Relaxed structures from a DFT study of CH3NC adsorbed on Al/Co-terminated CoAl(110)

They can include metastable forms and reference structures, such as a clean host or a free molecule. Learned potentials proposed many of the starting structures, and made any amorphous part.

A slab (Al32C2Co32H3N), relaxed in rev-vdW-DF2 with the first 32 atoms held:
70
Lattice="9.8332 0 0 -3.2777 9.2708 0 0 0 25" pbc="T T F"
Al 0 0 6
Co 2.458 0 6
Al 4.917 0 6
Co 7.375 0 6
Co -0.819 2.318 6
Al 1.639 2.318 6
Co 4.097 2.318 6
Al 6.555 2.318 6
Al -1.639 4.635 6
Co 0.819 4.635 6
Al 3.278 4.635 6
Co 5.736 4.635 6
Co -2.458 6.953 6
Al 0 6.953 6
Co 2.458 6.953 6
Al 4.917 6.953 6
Co 0.819 1.159 8.007
Al 3.278 1.159 8.007
Co 5.736 1.159 8.007
Al 8.194 1.159 8.007
Al 0 3.477 8.007
Co 2.458 3.477 8.007
Al 4.917 3.477 8.007
Co 7.375 3.477 8.007
Co -0.819 5.794 8.007
Al 1.639 5.794 8.007
Co 4.097 5.794 8.007
Al 6.555 5.794 8.007
Al -1.639 8.112 8.007
Co 0.819 8.112 8.007
Al 3.278 8.112 8.007
Co 5.736 8.112 8.007
Co 2.445 0.011 10.009
Co -0.805 2.309 10.008
Al 1.634 2.311 10.019
Co 4.085 2.332 10.006
Al 6.556 2.318 10.006
Co 0.837 4.629 10.005
Al 3.28 4.639 10.032
Co 5.731 4.634 9.998
Al 8.184 4.643 10.012
Co 2.459 6.948 9.998
Al 0 6.954 10.005
Al 4.915 6.951 10.017
Co 7.369 6.958 9.994
Al 1.648 9.264 10.012
Co 4.103 9.267 9.993
Al 6.554 9.268 10.046
Co 5.764 1.168 11.93
Co 7.361 3.459 11.935
Co -0.82 5.824 11.93
Co 0.808 8.092 11.935
Co 4.103 5.803 11.95
Co 5.718 8.086 11.954
Al 3.378 1.115 12.059
Co 0.822 1.162 12.095
Al 8.184 1.151 12.11
Co 2.406 3.401 12.056
Al 4.92 3.474 12.134
Al -0.074 3.557 12.055
Al 1.636 5.796 12.132
Al 6.564 5.778 12.144
Al -1.643 8.099 12.113
Al 3.259 8.114 12.143
C 1.751 2.487 13.421
N 1.128 1.603 14.05
C 0.756 1.256 15.395
H -0.333 1.369 15.515
H 1.012 0.203 15.585
H 1.278 1.905 16.112

A slab (Al32C2Co32H3N), relaxed in rev-vdW-DF2 with the first 32 atoms held:
70
Lattice="9.8332 0 0 -3.2777 9.2708 0 0 0 25" pbc="T T F"
Al 0 0 6
Co 2.458 0 6
Al 4.917 0 6
Co 7.375 0 6
Co -0.819 2.318 6
Al 1.639 2.318 6
Co 4.097 2.318 6
Al 6.555 2.318 6
Al -1.639 4.635 6
Co 0.819 4.635 6
Al 3.278 4.635 6
Co 5.736 4.635 6
Co -2.458 6.953 6
Al 0 6.953 6
Co 2.458 6.953 6
Al 4.917 6.953 6
Co 0.819 1.159 8.007
Al 3.278 1.159 8.007
Co 5.736 1.159 8.007
Al 8.194 1.159 8.007
Al 0 3.477 8.007
Co 2.458 3.477 8.007
Al 4.917 3.477 8.007
Co 7.375 3.477 8.007
Co -0.819 5.794 8.007
Al 1.639 5.794 8.007
Co 4.097 5.794 8.007
Al 6.555 5.794 8.007
Al -1.639 8.112 8.007
Co 0.819 8.112 8.007
Al 3.278 8.112 8.007
Co 5.736 8.112 8.007
Al 4.919 0.004 10.032
Co 7.37 -0.001 9.998
Al 9.823 0.007 10.012
Al 1.638 2.319 10.006
Co 4.098 2.313 9.998
Al 6.554 2.315 10.018
Co 9.008 2.322 9.994
Co 0.806 4.646 10.009
Al 3.287 4.629 10.012
Co 5.742 4.632 9.993
Al 8.192 4.633 10.045
Co -2.444 6.945 10.009
Al -0.005 6.947 10.018
Co 2.447 6.968 10.005
Al 4.917 6.953 10.005
Co -0.802 9.265 10.005
Co 0.818 1.189 11.93
Co 2.447 3.458 11.935
Co 4.125 5.803 11.93
Co 5.721 8.095 11.935
Co 5.742 1.167 11.95
Co 7.357 3.451 11.954
Al 8.203 1.143 12.144
Al 3.274 1.161 12.132
Al -0.004 3.465 12.112
Al 4.898 3.479 12.144
Co -0.817 5.798 12.095
Al 1.739 5.751 12.057
Al 6.544 5.787 12.111
Co 0.767 8.039 12.053
Al 3.28 8.11 12.132
Al -1.714 8.193 12.056
C 0.116 7.123 13.418
N -0.511 6.242 14.048
C -0.798 5.835 15.396
H -1.888 5.795 15.542
H -0.394 4.825 15.568
H -0.351 6.543 16.108

A slab (Al32C2Co32H3N), relaxed in rev-vdW-DF2 with the first 32 atoms held:
70
Lattice="9.8332 0 0 -3.2777 9.2708 0 0 0 25" pbc="T T F"
Al 0 0 6
Co 2.458 0 6
Al 4.917 0 6
Co 7.375 0 6
Co -0.819 2.318 6
Al 1.639 2.318 6
Co 4.097 2.318 6
Al 6.555 2.318 6
Al -1.639 4.635 6
Co 0.819 4.635 6
Al 3.278 4.635 6
Co 5.736 4.635 6
Co -2.458 6.953 6
Al 0 6.953 6
Co 2.458 6.953 6
Al 4.917 6.953 6
Co 0.819 1.159 8.007
Al 3.278 1.159 8.007
Co 5.736 1.159 8.007
Al 8.194 1.159 8.007
Al 0 3.477 8.007
Co 2.458 3.477 8.007
Al 4.917 3.477 8.007
Co 7.375 3.477 8.007
Co -0.819 5.794 8.007
Al 1.639 5.794 8.007
Co 4.097 5.794 8.007
Al 6.555 5.794 8.007
Al -1.639 8.112 8.007
Co 0.819 8.112 8.007
Al 3.278 8.112 8.007
Co 5.736 8.112 8.007
Co 2.452 0.006 10.014
Al 4.924 0.002 10.017
Co 7.38 0.001 9.999
Co -0.798 2.314 10.028
Al 1.642 2.323 9.996
Co 4.08 2.327 10.029
Al 6.557 2.316 10.007
Co 0.814 4.618 10.034
Al 3.278 4.639 10.026
Co 5.73 4.636 9.996
Al 8.186 4.637 10.015
Al 0.004 6.957 9.998
Co 2.468 6.956 9.986
Al 4.919 6.951 10.015
Co 7.373 6.951 9.991
Al 6.543 9.254 9.995
Co 5.769 1.165 11.941
Co 7.359 3.46 11.928
Co -0.809 5.82 11.916
Co 4.112 5.807 11.945
Co 0.829 8.101 11.931
Co 5.749 8.102 11.936
Co 0.865 1.147 11.964
Co 2.489 3.41 12.018
Al 8.219 1.168 12.144
Al 4.937 3.476 12.138
Al 1.647 5.817 12.062
Al 6.573 5.782 12.135
Al -1.617 8.085 12.121
Al 3.288 8.124 12.139
Al 3.361 1.1 12.172
Al -0.102 3.561 12.248
C 1.51 2.189 13.226
N 1.309 3.39 13.739
C 1.642 3.859 15.083
H 1.512 4.948 15.118
H 2.684 3.605 15.326
H 0.963 3.388 15.811

A slab (Al32C2Co32H3N), relaxed in rev-vdW-DF2 with the first 32 atoms held:
70
Lattice="9.8332 0 0 -3.2777 9.2708 0 0 0 25" pbc="T T F"
Al 0 0 6
Co 2.458 0 6
Al 4.917 0 6
Co 7.375 0 6
Co -0.819 2.318 6
Al 1.639 2.318 6
Co 4.097 2.318 6
Al 6.555 2.318 6
Al -1.639 4.635 6
Co 0.819 4.635 6
Al 3.278 4.635 6
Co 5.736 4.635 6
Co -2.458 6.953 6
Al 0 6.953 6
Co 2.458 6.953 6
Al 4.917 6.953 6
Co 0.819 1.159 8.007
Al 3.278 1.159 8.007
Co 5.736 1.159 8.007
Al 8.194 1.159 8.007
Al 0 3.477 8.007
Co 2.458 3.477 8.007
Al 4.917 3.477 8.007
Co 7.375 3.477 8.007
Co -0.819 5.794 8.007
Al 1.639 5.794 8.007
Co 4.097 5.794 8.007
Al 6.555 5.794 8.007
Al -1.639 8.112 8.007
Co 0.819 8.112 8.007
Al 3.278 8.112 8.007
Co 5.736 8.112 8.007
Al 0.006 0.008 10.027
Co 2.459 0.002 9.996
Al 4.918 0 10.016
Co -0.818 2.319 9.996
Al 1.642 2.323 10.017
Co 4.097 2.317 9.995
Al 6.555 2.318 10.016
Al -1.639 4.636 10.016
Co 0.819 4.635 9.995
Al 3.274 4.63 10.018
Co 5.734 4.635 9.998
Al 4.911 6.945 10.03
Al 0.001 6.952 10.016
Co 2.459 6.951 9.998
Co 7.355 6.967 10.009
Co 4.116 9.257 10.009
Co 0.836 1.183 11.938
Co 5.736 1.156 11.932
Co 2.457 3.475 11.95
Co 7.374 3.48 11.946
Co -0.822 5.794 11.932
Co 4.081 5.772 11.94
Co 0.823 8.112 11.946
Al 3.287 1.161 12.146
Al 8.179 1.179 12.1
Al -0.001 3.486 12.146
Al 4.917 3.465 12.144
Al 1.628 5.79 12.144
Al 6.563 5.784 12.114
Al -1.615 8.105 12.1
Al 3.266 8.116 12.114
Co 5.743 8.122 12.067
C 5.844 8.266 13.825
N 5.902 8.348 15.011
H 0.361 0.53 16.085
C 6.301 8.903 16.253
H 6.887 8.168 16.824
H 5.417 9.178 16.846

A slab (Al32C2Co32H3N), relaxed in rev-vdW-DF2 with the first 32 atoms held:
70
Lattice="9.8332 0 0 -3.2777 9.2708 0 0 0 25" pbc="T T F"
Al 0 0 6
Co 2.458 0 6
Al 4.917 0 6
Co 7.375 0 6
Co -0.819 2.318 6
Al 1.639 2.318 6
Co 4.097 2.318 6
Al 6.555 2.318 6
Al -1.639 4.635 6
Co 0.819 4.635 6
Al 3.278 4.635 6
Co 5.736 4.635 6
Co -2.458 6.953 6
Al 0 6.953 6
Co 2.458 6.953 6
Al 4.917 6.953 6
Co 0.819 1.159 8.007
Al 3.278 1.159 8.007
Co 5.736 1.159 8.007
Al 8.194 1.159 8.007
Al 0 3.477 8.007
Co 2.458 3.477 8.007
Al 4.917 3.477 8.007
Co 7.375 3.477 8.007
Co -0.819 5.794 8.007
Al 1.639 5.794 8.007
Co 4.097 5.794 8.007
Al 6.555 5.794 8.007
Al -1.639 8.112 8.007
Co 0.819 8.112 8.007
Al 3.278 8.112 8.007
Co 5.736 8.112 8.007
Al 0.006 0.009 10.027
Co 2.459 0.002 9.996
Al 4.917 0 10.016
Co -0.818 2.32 9.995
Al 1.642 2.323 10.017
Co 4.097 2.317 9.995
Al 6.554 2.318 10.016
Al -1.64 4.636 10.016
Co 0.818 4.636 9.995
Al 3.274 4.63 10.018
Co 5.734 4.635 9.998
Al 4.911 6.945 10.03
Al 0 6.953 10.016
Co 2.458 6.951 9.997
Co 7.355 6.967 10.01
Co 4.116 9.257 10.009
Co 0.836 1.183 11.938
Co 5.737 1.156 11.932
Co 2.457 3.475 11.95
Co 7.374 3.48 11.946
Co -0.822 5.794 11.932
Co 4.081 5.772 11.94
Co 0.823 8.112 11.946
Al 3.287 1.161 12.146
Al 8.179 1.179 12.097
Al -0.001 3.486 12.146
Al 4.917 3.465 12.144
Al 1.628 5.79 12.143
Al 6.563 5.785 12.116
Al -1.615 8.105 12.102
Al 3.265 8.116 12.111
Co 5.744 8.122 12.067
C 5.81 8.285 13.824
N 5.848 8.378 15.01
H 0.123 0.651 16.114
C 6.087 9.004 16.259
H 5.133 9.264 16.739
H 6.636 8.324 16.926
